CaIrRuGe2 (I-4m2)

CaIrRuGe2 was derived from CaCoRuGe2 (I-4m2; itself a constructed crystal) by replacing Co by Ir.

Structure relaxed by r2SCAN in our DFT code. Relaxed separately: the hybrid HSE06 (our DFT code), PBEsol (our DFT code) and the machine-learned potential PET-OMat-S.

Computing times, on virtual CPUs of a shared AMD EPYC server
Method | k-points | One run
r2SCAN (our DFT code) | 9×9×9 | 57 s on 1 CPU
r2SCAN (GPAW) | 9×9×9 | not given
PBEsol (our DFT code) | 9×9×9 | 44 s on 1 CPU
r2SCAN+rVV10 (our DFT code) | 9×9×9 | 33 s on 1 CPU
HSE06 (our DFT code) | 7×7×7 | 65 s on 4 CPUs
HISS (our DFT code) | 7×7×7 | 71 s on 4 CPUs
PET-OMat-S | n/a | under 1 s on 1 CPU
PBEsol+DMFT (w2dynamics) | 12×12×12 | not given
One run is the wall time to compute the 5-atom cell from scratch, at fixed geometry with those k-points, plus any analysis of its bands, orbitals and charges, which differs between methods. DMFT's k-points and times are for primitive cells, which can have fewer atoms, and one run covers its bands and all the iterations of its loop.

HSE06 tends to make a metal's bands too wide and its moments too large, so a GGA is often nearer to measurement. The density of states is a broadened average over interpolated bands, and can be 20% or more from the value at the Fermi level itself.

The crystal is tetragonal (I-4m2). Its primitive cell in extended XYZ format, in Å:
5
Lattice="0 -4.2161 0 -4.2161 0 0 2.108 -2.108 -5.0597" pbc="T T T"
Ca 0 0 0
Ir 0 -2.108 -2.53
Ge -2.108 -2.108 -1.315
Ge 0 -4.216 -3.745
Ru -2.108 -4.216 -2.53

Property | r2SCAN | HSE06 | PBEsol | PET-OMat-S
Formation energy (eV/atom) | −0.671 | −0.718 | −0.612 | −0.597
Volume per atom (Å³) | 17.99 | 17.91 | 17.71 | 18.44
Bulk modulus (GPa) | n/a | 125 | 126 | 111
Density of states at E_F (states/eV per atom) | 0.46 | 0.35 | 0.50 | n/a
Shear modulus (GPa) | n/a | 71 | 63 | 57
Debye temperature from elasticity (K) | n/a | 357 | 337 | 323
Highest phonon at Γ (cm⁻¹) | 275 | 280 | 277 | 266

It has no band gap in r2SCAN. It has none in HSE06 or HISS either. Dynamical mean-field theory (PBEsol+DMFT in w2dynamics; U = 4.7 eV and J = 0.62 eV on Ru d) describes the paramagnet at 600 K. Such results depend on U and J. The paramagnet is a Fermi liquid. It has a mass enhancement of 1.1 and no large unscreened d moment.

At 0 K, r2SCAN finds no imaginary vibration at the zone centre.